Relaxed surfaces of Ni7CuSi2Ge2 (P-62m)

Miller indices refer to the conventional cell with roughly a = 12.5 Å, c = 3.1 Å. A slab's termination, or an adsorbate's site, needn't be the most stable one. Unless it was free, the lattice is the bulk crystal's, which may come from another functional.

A (22-41) slab (12 Cu, 24 Ge, 84 Ni and 24 Si atoms), relaxed in r2SCAN with the first 72 atoms held:
144
Lattice="13.8576 0 0 -2.6281 13.6061 0 0 0 21.9507" pbc="T T F"
Ge 7.087 5.806 9.275
Ge 4.356 8.06 9.275
Ge 5.654 1.117 9.395
Ge 12.449 1.245 9.382
Ge 0.025 5.763 9.395
Si 11.229 8.009 9.351
Ge -1.139 12.459 9.382
Si 5.734 12.545 9.351
Ni 9.5 6.348 9.531
Ni 4.431 10.532 9.531
Cu 5.716 3.668 9.597
Ni 12.588 3.686 9.62
Cu 2.518 6.308 9.597
Ni 11.359 10.393 9.641
Ni 1.232 13.059 9.62
Ni 8.05 13.124 9.641
Ni 3.591 2.139 9.931
Ni 1.419 3.932 9.931
Ni 8.317 3.942 9.944
Ni 6.727 8.151 9.914
Ni 2.293 8.913 9.944
Ni 9.242 8.997 9.865
Ni 7.081 10.78 9.865
Ni 8.067 1.24 9.982
Cu 1.084 1.314 9.959
Ni 10.437 2.171 9.96
Ni -0.312 8.156 9.982
Ni 0.152 10.659 9.96
Ni 5.025 6.088 10.394
Ni 11.87 6.108 10.431
Si 9.221 11.173 10.416
Ni 3.746 12.813 10.431
Ni 10.655 12.91 10.368
Si 3.584 4.342 10.453
Si 10.467 4.357 10.471
Si 2.293 11.103 10.471
Ge 8.521 7.543 11.479
Ge 5.79 9.797 11.479
Ge 2.923 0.59 11.586
Si 9.796 0.676 11.555
Ge 7.087 2.854 11.6
Ge 0.025 2.982 11.586
Ge 1.458 7.5 11.6
Si -1.195 9.746 11.555
Ni 10.934 8.085 11.736
Ni 5.864 12.269 11.736
Ni 5.294 1.19 11.825
Ni 12.112 1.255 11.845
Ni 0.164 5.423 11.825
Cu 7.15 5.405 11.802
Cu 3.951 8.045 11.802
Ni -1.065 12.13 11.845
Ni 5.025 3.876 12.136
Ni 2.853 5.668 12.136
Ni 9.75 5.678 12.149
Ni 8.161 9.888 12.118
Ni 3.726 10.65 12.149
Ni 10.675 10.734 12.07
Ni 8.515 12.517 12.07
Ni 9.5 2.977 12.187
Cu 2.518 3.051 12.164
Ni 11.87 3.908 12.165
Ni 1.121 9.892 12.187
Ni 1.586 12.396 12.165
Ni 7.808 0.944 12.636
Ni 0.859 1.041 12.573
Ni -0.554 7.845 12.636
Ni 6.458 7.825 12.598
Si 10.655 12.91 12.621
Si 5.017 6.079 12.658
Si 11.901 6.094 12.676
Si 3.726 12.84 12.676
Ge 5.897 4.272 7.097
Ge 3.076 6.6 7.097
Ge 12.696 4.197 7.183
Ge 11.491 10.912 7.18
Ge 1.713 13.262 7.183
Ge 8.534 13.352 7.18
Si 9.94 6.544 7.279
Si 4.54 11 7.279
Cu 4.47 2.13 7.455
Cu 1.244 4.793 7.455
Ni 8.197 4.793 7.507
Ni 3.151 8.957 7.507
Ni 11.323 2.11 7.558
Ni 10.117 8.846 7.551
Ni -0.075 11.518 7.558
Ni 6.767 11.611 7.551
Cu 11.062 13.404 7.721
Ni 5.415 6.562 7.787
Ni 12.225 6.598 7.836
Ni 7.938 7.424 7.798
Ni 5.784 9.202 7.798
Ni 4.16 13.255 7.836
Ni 2.337 0.552 7.936
Ni 9.133 0.573 7.875
Ni 0.099 2.4 7.936
Ni 7.011 2.372 7.914
Ni 0.999 7.334 7.914
Ni -1.17 9.076 7.875
Si 2.273 2.754 8.02
Si 9.186 2.784 8.035
Si 0.991 9.548 8.035
Si 7.949 9.631 7.959
Ni 3.735 4.525 8.167
Ni 10.627 4.547 8.193
Ni 2.449 11.297 8.193
Ni 9.401 11.391 8.158
Ni 9.966 0.405 13.832
Ni -1.493 9.862 13.832
Ni 2.968 0.321 13.948
Si 11.322 2.419 13.887
Ni 6.776 2.893 13.948
Ni -0.248 2.975 13.948
Ni 1.556 7.202 13.948
Ge 10.021 9.299 13.92
Si 0.228 11.575 13.887
Ge 7.23 11.603 13.92
Cu 8.593 7.117 14.024
Cu 5.358 9.787 14.024
Ge 4.451 2.35 14.067
Ge 8.494 4.68 14.064
Ge 1.463 4.816 14.067
Ge 2.984 9.227 14.064
Ni 10.858 4.686 14.224
Ni 2.542 11.55 14.224
Ni 9.561 11.584 14.154
Ni 12.589 0.574 14.273
Cu 3.913 4.741 14.278
Ni 6.381 5.603 14.292
Ni 4.291 7.328 14.292
Ni 11.208 7.37 14.302
Ni 5.111 12.403 14.302
Ni -1.824 12.469 14.273
Ni 5.713 0.454 14.364
Ni -0.638 5.696 14.364
Ni 2.242 2.717 14.543
Ni 7.779 9.425 14.453
Ni 9.231 2.623 14.611
Ni 0.825 9.561 14.611
Si 0.862 1.044 14.85
Si 7.845 0.962 14.905
Si 6.405 7.76 14.928
Si -0.543 7.885 14.905

A (22-41) slab (12 Cu, 24 Ge, 84 Ni and 24 Si atoms), relaxed in r2SCAN with the first 72 atoms held:
144
Lattice="13.8576 0 0 -2.6281 13.6061 0 0 0 21.9507" pbc="T T F"
Ge 5.897 4.272 5.847
Ge 3.076 6.6 5.847
Ge 12.696 4.197 5.933
Ge 11.491 10.912 5.93
Ge 1.713 13.262 5.933
Ge 8.534 13.352 5.93
Si 9.94 6.544 6.029
Si 4.54 11 6.029
Cu 4.47 2.13 6.205
Cu 1.244 4.793 6.205
Ni 11.323 2.11 6.308
Ni 8.197 4.793 6.257
Ni 10.117 8.846 6.301
Ni 3.151 8.957 6.257
Ni -0.075 11.518 6.308
Ni 6.767 11.611 6.301
Ni 5.415 6.562 6.537
Ni 7.938 7.424 6.548
Ni 5.784 9.202 6.548
Cu 11.062 13.404 6.471
Ni 9.133 0.573 6.625
Ni 12.225 6.598 6.586
Ni -1.17 9.076 6.625
Ni 4.16 13.255 6.586
Ni 2.337 0.552 6.686
Ni 0.099 2.4 6.686
Ni 7.011 2.372 6.664
Ni 0.999 7.334 6.664
Si 7.949 9.631 6.709
Si 2.273 2.754 6.77
Si 9.186 2.784 6.785
Si 0.991 9.548 6.785
Ni 3.735 4.525 6.917
Ni 10.627 4.547 6.943
Ni 2.449 11.297 6.943
Ni 9.401 11.391 6.908
Ge 7.087 5.806 8.025
Ge 4.356 8.06 8.025
Ge 5.654 1.117 8.145
Ge 12.449 1.245 8.132
Ge 0.025 5.763 8.145
Si 11.229 8.009 8.101
Ge -1.139 12.459 8.132
Si 5.734 12.545 8.101
Cu 5.716 3.668 8.347
Cu 2.518 6.308 8.347
Ni 9.5 6.348 8.281
Ni 4.431 10.532 8.281
Ni 12.588 3.686 8.37
Ni 11.359 10.393 8.391
Ni 1.232 13.059 8.37
Ni 8.05 13.124 8.391
Ni 9.242 8.997 8.615
Ni 7.081 10.78 8.615
Ni 8.067 1.24 8.732
Cu 1.084 1.314 8.709
Ni 3.591 2.139 8.681
Ni 10.437 2.171 8.71
Ni 1.419 3.932 8.681
Ni 8.317 3.942 8.694
Ni -0.312 8.156 8.732
Ni 6.727 8.151 8.664
Ni 2.293 8.913 8.694
Ni 0.152 10.659 8.71
Ni 5.025 6.088 9.144
Ni 10.655 12.91 9.118
Si 3.584 4.342 9.203
Si 10.467 4.357 9.221
Ni 11.87 6.108 9.181
Si 2.293 11.103 9.221
Si 9.221 11.173 9.166
Ni 3.746 12.813 9.181
Ge 2.942 0.625 10.332
Si 9.817 0.683 10.289
Ge 0.056 3.007 10.332
Ge 8.556 7.58 10.278
Si -1.191 9.768 10.289
Ge 5.82 9.838 10.278
Ge 7.109 2.886 10.366
Ge 1.485 7.527 10.366
Ni 10.965 8.127 10.455
Ni 5.9 12.307 10.455
Ni 5.304 1.236 10.612
Ni 12.109 1.277 10.612
Ni 0.207 5.442 10.612
Cu 7.189 5.425 10.557
Cu 3.963 8.088 10.557
Ni -1.043 12.132 10.612
Ni 8.183 9.915 10.813
Ni 10.668 10.707 10.837
Ni 8.489 12.505 10.837
Ni 9.524 2.998 10.907
Cu 2.553 3.093 10.899
Ni 5.046 3.875 10.907
Ni 11.903 3.911 10.899
Ni 2.847 5.689 10.907
Ni 9.732 5.69 10.928
Ni 1.137 9.92 10.907
Ni 3.741 10.635 10.928
Ni 1.582 12.429 10.899
Ni 0.885 1.072 11.32
Si 10.662 12.918 11.348
Ni 7.856 0.977 11.38
Si 5.039 6.106 11.374
Si 11.914 6.12 11.387
Ni -0.53 7.898 11.38
Ni 6.519 7.898 11.373
Si 3.749 12.858 11.387
Ni 9.991 0.411 12.58
Si 11.337 2.433 12.632
Ni -1.491 9.888 12.58
Si 0.239 11.593 12.632
Ni 2.981 0.336 12.695
Ni 6.784 2.896 12.71
Ni -0.235 2.99 12.695
Ni 1.557 7.211 12.71
Ge 10.028 9.311 12.7
Ge 7.241 11.612 12.7
Ge 4.464 2.357 12.833
Ge 8.498 4.687 12.838
Ge 1.467 4.83 12.833
Cu 8.612 7.116 12.826
Ge 2.99 9.233 12.838
Cu 5.354 9.805 12.826
Ni 9.575 11.601 12.905
Ni 12.608 0.583 13.012
Ni 10.873 4.699 12.953
Cu 3.927 4.758 13.018
Ni 6.385 5.618 13.026
Ni 4.305 7.335 13.026
Ni 11.214 7.376 13.026
Ni 2.552 11.567 12.953
Ni 5.115 12.409 13.026
Ni -1.819 12.49 13.012
Ni 5.731 0.453 13.095
Ni -0.642 5.712 13.095
Ni 7.785 9.432 13.174
Ni 9.24 2.625 13.332
Ni 2.254 2.731 13.278
Ni 0.825 9.57 13.332
Si 7.86 0.962 13.649
Si 0.874 1.059 13.597
Si -0.546 7.899 13.649
Si 6.411 7.768 13.69

A (22-41) slab (12 Cu, 24 Ge, 84 Ni and 24 Si atoms), relaxed in r2SCAN with the first 72 atoms held:
144
Lattice="13.8576 0 0 -2.6281 13.6061 0 0 0 21.9507" pbc="T T F"
Si 7.845 0.962 5.795
Si 6.405 7.76 5.772
Si -0.543 7.885 5.795
Si 0.862 1.044 5.851
Ni 9.231 2.623 6.09
Ni 0.825 9.561 6.09
Ni 2.242 2.717 6.157
Ni 7.779 9.425 6.248
Ni 5.713 0.454 6.337
Ni -0.638 5.696 6.337
Ni 12.589 0.574 6.428
Cu 3.913 4.741 6.423
Ni 6.381 5.603 6.408
Ni 4.291 7.328 6.408
Ni 11.208 7.37 6.399
Ni 5.111 12.403 6.399
Ni -1.824 12.469 6.428
Ni 10.858 4.686 6.477
Ni 2.542 11.55 6.477
Ni 9.561 11.584 6.547
Ge 4.451 2.35 6.634
Ge 8.494 4.68 6.636
Ge 1.463 4.816 6.634
Ge 2.984 9.227 6.636
Cu 8.593 7.117 6.677
Cu 5.358 9.787 6.677
Ni 2.968 0.321 6.753
Si 11.322 2.419 6.814
Ni 6.776 2.893 6.753
Ni -0.248 2.975 6.753
Ni 1.556 7.202 6.753
Ge 10.021 9.299 6.781
Si 0.228 11.575 6.814
Ge 7.23 11.603 6.781
Ni 9.966 0.405 6.869
Ni -1.493 9.862 6.869
Si 5.017 6.079 8.043
Si 11.901 6.094 8.025
Si 3.726 12.84 8.025
Ni 7.808 0.944 8.065
Ni 0.859 1.041 8.128
Ni -0.554 7.845 8.065
Ni 6.458 7.825 8.102
Si 10.655 12.91 8.08
Ni 9.5 2.977 8.514
Cu 2.518 3.051 8.537
Ni 11.87 3.908 8.536
Ni 1.121 9.892 8.514
Ni 1.586 12.396 8.536
Ni 5.025 3.876 8.565
Ni 2.853 5.668 8.565
Ni 9.75 5.678 8.552
Ni 8.161 9.888 8.582
Ni 3.726 10.65 8.552
Ni 10.675 10.734 8.631
Ni 8.515 12.517 8.631
Ni 5.294 1.19 8.876
Ni 12.112 1.255 8.855
Ni 0.164 5.423 8.876
Cu 7.15 5.405 8.899
Cu 3.951 8.045 8.899
Ni -1.065 12.13 8.855
Ni 10.934 8.085 8.965
Ni 5.864 12.269 8.965
Ge 2.923 0.59 9.114
Si 9.796 0.676 9.145
Ge 7.087 2.854 9.101
Ge 0.025 2.982 9.114
Ge 1.458 7.5 9.101
Si -1.195 9.746 9.145
Ge 8.521 7.543 9.221
Ge 5.79 9.797 9.221
Si 3.519 4.264 10.235
Si 10.386 4.268 10.207
Si 2.221 11.007 10.207
Ni 4.961 6.011 10.302
Ni 11.795 6.033 10.277
Si 9.155 11.093 10.278
Ni 3.687 12.725 10.277
Ni 10.589 12.83 10.35
Ni 7.987 1.144 10.668
Cu 1.062 1.287 10.743
Ni -0.392 8.059 10.668
Ni 6.668 8.079 10.747
Ni 10.317 2.106 10.837
Ni 0.111 10.529 10.837
Ni 3.496 2.082 10.873
Ni 1.382 3.827 10.873
Ni 8.27 3.811 10.865
Ni 2.174 8.842 10.865
Ni 9.112 8.946 10.947
Ni 7.056 10.643 10.947
Cu 5.653 3.616 11.04
Ni 12.513 3.633 10.999
Cu 2.478 6.236 11.04
Ni 9.402 6.252 11.033
Ni 11.289 10.326 11.004
Ni 4.355 10.417 11.033
Ni 1.194 12.975 10.999
Ni 7.997 13.043 11.004
Ge 5.616 1.061 11.327
Ge 12.441 1.202 11.314
Ge -0.023 5.716 11.327
Si 11.185 7.987 11.33
Ge -1.179 12.443 11.314
Si 5.721 12.497 11.33
Ge 7.053 5.791 11.401
Ge 4.348 8.023 11.401
Ni 3.689 4.47 12.523
Ni 10.585 4.52 12.471
Ni 2.431 11.25 12.471
Ni 9.375 11.359 12.537
Ni 2.337 0.509 12.753
Ni 9.127 0.564 12.777
Ni 0.057 2.392 12.753
Ni 6.991 2.354 12.754
Si 2.236 2.709 12.791
Si 9.167 2.775 12.798
Ni 0.986 7.311 12.754
Ni -1.177 9.068 12.777
Si 0.986 9.526 12.798
Ni 5.388 6.528 12.906
Ni 12.185 6.588 12.852
Ni 7.925 7.417 12.856
Ni 5.779 9.188 12.856
Si 7.943 9.624 12.899
Ni 4.158 13.213 12.852
Cu 11.039 13.375 12.986
Ni 11.316 2.081 13.158
Ni 8.151 4.795 13.207
Ni 10.121 8.82 13.181
Ni 3.162 8.913 13.207
Ni -0.102 11.505 13.158
Ni 6.74 11.61 13.181
Cu 4.458 2.092 13.275
Cu 1.209 4.774 13.275
Si 9.902 6.519 13.329
Si 4.522 10.959 13.329
Ge 12.651 4.183 13.482
Ge 11.475 10.885 13.491
Ge 1.707 13.215 13.482
Ge 8.511 13.331 13.491
Ge 5.856 4.234 13.561
Ge 3.047 6.553 13.561

A (22-41) slab with H added as an adsorbate (12 Cu, 24 Ge, 1 H, 84 Ni and 24 Si atoms), relaxed in r2SCAN with the first 72 atoms held:
145
Lattice="13.8576 0 0 -2.6281 13.6061 0 0 0 21.9507" pbc="T T F"
Si 7.845 0.962 5.795
Si 6.405 7.76 5.772
Si -0.543 7.885 5.795
Si 0.862 1.044 5.851
Ni 9.231 2.623 6.09
Ni 0.825 9.561 6.09
Ni 2.242 2.717 6.157
Ni 7.779 9.425 6.248
Ni 5.713 0.454 6.337
Ni -0.638 5.696 6.337
Ni 12.589 0.574 6.428
Cu 3.913 4.741 6.423
Ni 6.381 5.603 6.408
Ni 4.291 7.328 6.408
Ni 11.208 7.37 6.399
Ni 5.111 12.403 6.399
Ni -1.824 12.469 6.428
Ni 10.858 4.686 6.477
Ni 2.542 11.55 6.477
Ni 9.561 11.584 6.547
Ge 4.451 2.35 6.634
Ge 8.494 4.68 6.636
Ge 1.463 4.816 6.634
Ge 2.984 9.227 6.636
Cu 8.593 7.117 6.677
Cu 5.358 9.787 6.677
Ni 2.968 0.321 6.753
Si 11.322 2.419 6.814
Ni 6.776 2.893 6.753
Ni -0.248 2.975 6.753
Ni 1.556 7.202 6.753
Ge 10.021 9.299 6.781
Si 0.228 11.575 6.814
Ge 7.23 11.603 6.781
Ni 9.966 0.405 6.869
Ni -1.493 9.862 6.869
Si 5.017 6.079 8.043
Si 11.901 6.094 8.025
Si 3.726 12.84 8.025
Ni 7.808 0.944 8.065
Ni 0.859 1.041 8.128
Ni -0.554 7.845 8.065
Ni 6.458 7.825 8.102
Si 10.655 12.91 8.08
Ni 9.5 2.977 8.514
Cu 2.518 3.051 8.537
Ni 11.87 3.908 8.536
Ni 1.121 9.892 8.514
Ni 1.586 12.396 8.536
Ni 5.025 3.876 8.565
Ni 2.853 5.668 8.565
Ni 9.75 5.678 8.552
Ni 8.161 9.888 8.582
Ni 3.726 10.65 8.552
Ni 10.675 10.734 8.631
Ni 8.515 12.517 8.631
Ni 5.294 1.19 8.876
Ni 12.112 1.255 8.855
Ni 0.164 5.423 8.876
Cu 7.15 5.405 8.899
Cu 3.951 8.045 8.899
Ni -1.065 12.13 8.855
Ni 10.934 8.085 8.965
Ni 5.864 12.269 8.965
Ge 2.923 0.59 9.114
Si 9.796 0.676 9.145
Ge 7.087 2.854 9.101
Ge 0.025 2.982 9.114
Ge 1.458 7.5 9.101
Si -1.195 9.746 9.145
Ge 8.521 7.543 9.221
Ge 5.79 9.797 9.221
Si 3.521 4.265 10.235
Si 10.383 4.272 10.21
Si 2.226 11.004 10.21
Ni 4.963 6.011 10.312
Ni 11.786 6.038 10.28
Si 9.156 11.095 10.28
Ni 3.694 12.716 10.281
Ni 10.592 12.833 10.353
Ni 7.992 1.144 10.665
Cu 1.07 1.292 10.745
Ni -0.387 8.061 10.667
Ni 6.678 8.088 10.717
Ni 10.324 2.107 10.833
Ni 0.112 10.535 10.833
Ni 3.508 2.084 10.869
Ni 1.383 3.838 10.868
Ni 8.268 3.811 10.863
Ni 2.177 8.84 10.863
Ni 9.114 8.944 10.946
Ni 7.054 10.643 10.947
Cu 5.658 3.609 11.036
Ni 12.513 3.639 10.998
Cu 2.474 6.239 11.037
Ni 9.386 6.263 11.047
Ni 11.291 10.332 11.004
Ni 4.37 10.4 11.047
Ni 1.201 12.975 10.998
Ni 8.003 13.044 11.005
Ge 5.627 1.053 11.33
Ge 12.448 1.209 11.314
Ge -0.03 5.723 11.329
Si 11.19 7.997 11.326
Ge -1.173 12.45 11.316
Si 5.73 12.501 11.327
Ge 7.053 5.796 11.404
Ge 4.357 8.022 11.404
Ni 3.713 4.496 12.524
Ni 10.589 4.536 12.474
Ni 2.447 11.254 12.473
Ni 9.406 11.395 12.538
Ni 2.351 0.521 12.754
Ni 9.137 0.57 12.774
Ni 7.004 2.346 12.752
Ni 0.068 2.406 12.753
Si 2.249 2.722 12.784
Si 9.177 2.781 12.794
Ni 0.978 7.318 12.754
Ni -1.172 9.08 12.773
Si 0.992 9.534 12.793
Ni 12.171 6.602 12.853
Ni 7.88 7.445 12.907
Ni 5.818 9.146 12.907
Si 7.982 9.669 12.886
Ni 4.176 13.198 12.855
Ni 5.386 6.523 12.964
Cu 11.057 13.399 12.986
Ni 11.325 2.096 13.154
Ni 8.157 4.792 13.204
Ni 10.129 8.827 13.181
Ni 3.16 8.913 13.204
Ni -0.086 11.514 13.154
Ni 6.748 11.617 13.182
Cu 4.465 2.098 13.273
Cu 1.217 4.779 13.273
Si 9.886 6.532 13.333
Si 4.541 10.942 13.333
Ge 12.658 4.194 13.481
Ge 11.492 10.899 13.492
Ge 1.719 13.22 13.481
Ge 8.522 13.349 13.491
Ge 5.869 4.209 13.567
Ge 3.023 6.557 13.568
H 6.358 7.7 13.668

A (22-41) slab with H added as an adsorbate (12 Cu, 24 Ge, 1 H, 84 Ni and 24 Si atoms), relaxed in r2SCAN with the first 72 atoms held:
145
Lattice="13.8576 0 0 -2.6281 13.6061 0 0 0 21.9507" pbc="T T F"
Ge 5.897 4.272 5.847
Ge 3.076 6.6 5.847
Ge 12.696 4.197 5.933
Ge 11.491 10.912 5.93
Ge 1.713 13.262 5.933
Ge 8.534 13.352 5.93
Si 9.94 6.544 6.029
Si 4.54 11 6.029
Cu 4.47 2.13 6.205
Cu 1.244 4.793 6.205
Ni 11.323 2.11 6.308
Ni 8.197 4.793 6.257
Ni 10.117 8.846 6.301
Ni 3.151 8.957 6.257
Ni -0.075 11.518 6.308
Ni 6.767 11.611 6.301
Ni 5.415 6.562 6.537
Ni 7.938 7.424 6.548
Ni 5.784 9.202 6.548
Cu 11.062 13.404 6.471
Ni 9.133 0.573 6.625
Ni 12.225 6.598 6.586
Ni -1.17 9.076 6.625
Ni 4.16 13.255 6.586
Ni 2.337 0.552 6.686
Ni 0.099 2.4 6.686
Ni 7.011 2.372 6.664
Ni 0.999 7.334 6.664
Si 7.949 9.631 6.709
Si 2.273 2.754 6.77
Si 9.186 2.784 6.785
Si 0.991 9.548 6.785
Ni 3.735 4.525 6.917
Ni 10.627 4.547 6.943
Ni 2.449 11.297 6.943
Ni 9.401 11.391 6.908
Ge 7.087 5.806 8.025
Ge 4.356 8.06 8.025
Ge 5.654 1.117 8.145
Ge 12.449 1.245 8.132
Ge 0.025 5.763 8.145
Si 11.229 8.009 8.101
Ge -1.139 12.459 8.132
Si 5.734 12.545 8.101
Cu 5.716 3.668 8.347
Cu 2.518 6.308 8.347
Ni 9.5 6.348 8.281
Ni 4.431 10.532 8.281
Ni 12.588 3.686 8.37
Ni 11.359 10.393 8.391
Ni 1.232 13.059 8.37
Ni 8.05 13.124 8.391
Ni 9.242 8.997 8.615
Ni 7.081 10.78 8.615
Ni 8.067 1.24 8.732
Cu 1.084 1.314 8.709
Ni 3.591 2.139 8.681
Ni 10.437 2.171 8.71
Ni 1.419 3.932 8.681
Ni 8.317 3.942 8.694
Ni -0.312 8.156 8.732
Ni 6.727 8.151 8.664
Ni 2.293 8.913 8.694
Ni 0.152 10.659 8.71
Ni 5.025 6.088 9.144
Ni 10.655 12.91 9.118
Si 3.584 4.342 9.203
Si 10.467 4.357 9.221
Ni 11.87 6.108 9.181
Si 2.293 11.103 9.221
Si 9.221 11.173 9.166
Ni 3.746 12.813 9.181
Ge 2.937 0.618 10.325
Si 9.821 0.686 10.29
Ge 0.051 3.003 10.327
Ge 8.545 7.573 10.273
Si -1.201 9.75 10.273
Ge 5.817 9.835 10.275
Ge 7.106 2.885 10.363
Ge 1.476 7.523 10.357
Ni 10.942 8.103 10.485
Ni 5.905 12.308 10.453
Ni 5.3 1.237 10.613
Ni 12.114 1.268 10.606
Ni 0.192 5.429 10.65
Cu 7.178 5.421 10.555
Cu 3.953 8.087 10.56
Ni -1.041 12.112 10.62
Ni 8.179 9.913 10.811
Ni 10.667 10.684 10.834
Ni 8.493 12.503 10.842
Ni 9.522 3.007 10.921
Cu 2.549 3.088 10.9
Ni 5.042 3.874 10.91
Ni 11.892 3.896 10.891
Ni 2.833 5.688 10.905
Ni 9.717 5.674 10.908
Ni 1.117 9.92 10.914
Ni 3.741 10.637 10.927
Ni 1.589 12.431 10.902
Ni 0.876 1.063 11.311
Si 10.666 12.898 11.349
Ni 7.861 0.982 11.377
Si 5.026 6.105 11.375
Si 11.899 6.101 11.383
Ni -0.554 7.87 11.358
Ni 6.512 7.894 11.368
Si 3.758 12.864 11.383
Ni 9.987 0.407 12.58
Si 11.335 2.427 12.628
Ni -1.462 9.89 12.568
Si 0.253 11.618 12.642
Ni 2.978 0.357 12.689
Ni 6.785 2.89 12.708
Ni -0.238 2.99 12.689
Ni 1.543 7.226 12.703
Ge 10.059 9.272 12.709
Ge 7.255 11.608 12.706
Ge 4.462 2.368 12.837
Ge 8.488 4.679 12.834
Ge 1.436 4.845 12.846
Cu 8.613 7.107 12.815
Ge 3.007 9.24 12.838
Cu 5.374 9.805 12.821
Ni 9.592 11.567 12.9
Ni 12.608 0.576 13.002
Ni 10.866 4.709 12.978
Cu 3.906 4.769 13.015
Ni 6.378 5.615 13.023
Ni 4.311 7.341 13.029
Ni 2.574 11.58 12.956
Ni 5.126 12.41 13.02
Ni -1.81 12.497 13.016
Ni 5.731 0.46 13.089
Ni 11.242 7.318 13.115
Ni -0.681 5.748 13.177
Ni 7.807 9.424 13.17
Ni 9.243 2.623 13.344
Ni 2.247 2.749 13.284
Ni 0.869 9.627 13.37
Si 7.86 0.96 13.646
Si 0.871 1.069 13.587
Si -0.499 7.969 13.617
Si 6.422 7.764 13.684
H 11.634 5.81 13.97
